Relaxed surfaces of BaAuP (P63/mmc)

Miller indices refer to the conventional cell with roughly a = 4.4 Å, c = 9.2 Å. A slab's termination, or an adsorbate's site, needn't be the most stable one. Unless it was free, the lattice is the bulk crystal's, which may come from another functional.

A (10-12) slab (10 Au, 10 Ba and 10 P atoms), relaxed in r2SCAN+rVV10:
30
Lattice="4.4082 0 0 0 11.8313 0 0 0 28.4371" pbc="T T F"
P 2.204 4.372 8.087
Ba 0 6.7 8.169
Au 0 10.016 8.194
Ba 2.204 1.051 8.456
Au 0 3.534 8.805
P 2.204 9.491 8.802
Au 2.204 7.757 10.735
P 0 1.768 10.817
Ba 2.204 4.39 11.278
Ba 0 10.314 11.417
P 0 7.008 11.69
Au 2.204 1.012 11.783
Au 0 5.353 13.66
P 2.204 11.237 13.797
Ba 0 1.977 14.219
Ba 2.204 7.892 14.219
P 2.204 4.547 14.64
Au 0 10.432 14.777
Au 2.204 2.941 16.654
P 0 8.777 16.747
Ba 0 5.471 17.02
Ba 2.204 11.395 17.159
P 0 2.186 17.621
Au 2.204 8.027 17.702
Au 0 0.419 19.632
P 2.204 6.294 19.635
Ba 2.204 2.903 19.981
Au 0 5.769 20.244
Ba 0 9.085 20.268
P 2.204 11.413 20.35

A (11-24) slab (14 Au, 14 Ba and 14 P atoms), relaxed in r2SCAN+rVV10:
42
Lattice="7.6352 0 0 0 12.6258 0 0 0 25.2664" pbc="T T F"
Ba 0.063 0.059 7.867
Ba 7.573 6.371 7.867
P 6.367 3.476 8.025
P 1.268 9.789 8.025
Au 1.055 3.033 8.332
Au 6.58 9.346 8.332
P 2.715 1.696 9.444
Au 5.199 1.762 9.378
Ba 3.793 4.867 9.401
P 4.92 8.009 9.444
Au 2.436 8.075 9.378
Ba 3.842 11.18 9.401
Au 1.308 0.249 10.934
Au 6.328 6.562 10.934
P 6.4 0.15 10.953
P 1.235 6.462 10.953
Ba 7.538 3.395 11.238
Ba 0.098 9.708 11.238
Ba 3.818 1.852 12.633
Au 2.519 5.009 12.633
P 5.01 5.009 12.633
Ba 3.818 8.165 12.633
P 2.626 11.322 12.633
Au 5.116 11.322 12.633
Ba 0.098 0.309 14.028
Ba 7.538 6.622 14.028
Au 6.328 3.455 14.332
P 1.235 3.555 14.313
Au 1.308 9.768 14.332
P 6.4 9.868 14.313
P 4.92 2.008 15.823
P 2.715 8.321 15.823
Au 2.436 1.943 15.888
Ba 3.793 5.151 15.865
Au 5.199 8.256 15.888
Ba 3.842 11.463 15.865
Au 6.58 0.672 16.934
Au 1.055 6.985 16.934
P 1.268 0.228 17.241
P 6.367 6.541 17.241
Ba 7.573 3.646 17.399
Ba 0.063 9.959 17.399

A (10-11) slab (16 Au, 16 Ba and 16 P atoms), relaxed in r2SCAN+rVV10:
48
Lattice="8.8163 0 0 2.2041 9.8111 0 0 0 29.8669" pbc="T T F"
Ba 8.792 4.169 8.105
Au 6.605 1.501 8.59
Au 2.235 1.566 8.566
P 4.413 0.972 9.204
P 8.83 1.251 9.328
Ba 4.395 8.35 9.516
Ba 8.813 8.278 9.666
P 2.071 5.805 9.894
P 6.733 5.816 9.914
Au 4.402 5.368 10.391
Au 8.814 5.225 11.267
Ba 2.321 2.835 11.506
Ba 6.495 2.83 11.522
Au 4.399 0.103 11.656
Au 8.819 0.173 11.668
P 4.409 9.452 12.746
P 8.812 9.453 12.763
Ba 2.3 6.815 13.082
Ba 6.52 6.795 13.114
P 4.415 4.242 13.644
P 8.807 4.259 13.589
Au 2.201 3.775 14.705
Au 6.611 3.79 14.77
Ba 8.813 1.206 14.91
Ba 4.411 1.177 14.957
Au 8.817 8.405 15.097
Au 4.411 8.42 15.162
P 2.197 7.953 16.223
P 6.622 7.935 16.278
Ba 4.312 5.38 16.785
Ba 8.909 5.4 16.753
P 2.203 2.742 17.121
P 6.616 2.742 17.104
Au 4.405 2.211 18.199
Au 8.825 2.28 18.211
Ba 8.934 9.365 18.345
Ba 4.291 9.36 18.361
Au 6.615 6.97 18.6
Au 2.21 6.827 19.476
P 4.541 6.39 19.973
P 8.696 6.379 19.953
Ba 6.615 3.917 20.201
Ba 2.217 3.844 20.351
P 4.395 1.133 20.539
P 8.811 1.412 20.663
Au 2.173 0.818 21.301
Au 6.619 0.882 21.277
Ba 6.637 8.026 21.762

A (11-23) slab (24 Au, 24 Ba and 24 P atoms), relaxed in r2SCAN+rVV10:
72
Lattice="11.8313 0 0 -4.9273 14.4536 0 0 0 26.473" pbc="T T F"
Ba 3.423 1.006 8.035
P -1.686 6.149 8.312
P -3.86 13.494 8.459
Ba 6.738 6.332 8.746
Au -0.041 1.13 8.826
Au -2.667 8.241 8.763
Ba 4.344 13.654 8.787
P 1.103 13.915 9.14
P 3.669 6.591 9.282
Ba 0.753 4.549 9.362
Ba -1.622 11.398 9.434
Au 3.996 4.258 9.59
Au 1.577 11.61 9.615
Au 9.3 4.637 10.042
Au 6.936 11.884 10.05
P 10.119 2.283 10.102
P 7.678 9.517 10.164
Ba 4.4 9.565 10.52
Ba 6.854 2.375 10.624
P 3.477 2.359 10.948
Au 1.92 7.322 10.875
P 1.151 9.711 11.018
Au -0.543 14.352 10.978
Ba -1.409 7.511 11.528
Ba 1.041 0.249 11.64
Au 9.457 0.546 11.781
Au 6.99 7.776 11.822
P 5.23 12.563 11.831
P 7.683 5.362 11.881
Ba 4.415 5.659 12.493
Ba 2.015 12.821 12.501
Au 1.884 3.363 12.694
P 1.042 5.68 12.722
Au -0.508 10.541 12.724
P -1.377 12.873 12.794
Ba 10.336 3.556 13.202
Ba 7.912 10.731 13.271
P 7.794 1.414 13.679
Au 6.925 3.747 13.749
P 5.375 8.608 13.751
Au 4.533 10.925 13.779
Ba 4.402 1.467 13.972
Ba 2.002 8.629 13.98
P 1.187 1.725 14.642
P -1.266 8.925 14.592
Au -0.573 6.511 14.651
Au -3.04 13.741 14.692
Ba 5.376 14.039 14.833
Ba 7.826 6.776 14.945
P 5.266 4.577 15.455
P 2.94 11.929 15.525
Au 2.033 14.389 15.495
Au 4.498 6.966 15.598
Ba -0.437 11.912 15.849
Ba 2.017 4.723 15.953
P -1.261 4.771 16.309
Au -0.519 2.404 16.423
Au -2.883 9.651 16.431
P -3.702 12.004 16.371
Au 4.84 2.677 16.858
Au 2.421 10.029 16.884
Ba 8.039 2.89 17.039
Ba 5.664 9.738 17.111
P 2.748 7.697 17.191
P 5.314 0.372 17.333
Au 6.458 13.158 17.647
Ba 2.073 0.634 17.686
Au 9.084 6.047 17.71
Ba -0.321 7.955 17.727
P 10.277 0.794 18.014
P 8.103 8.139 18.161
Ba 2.994 13.282 18.438
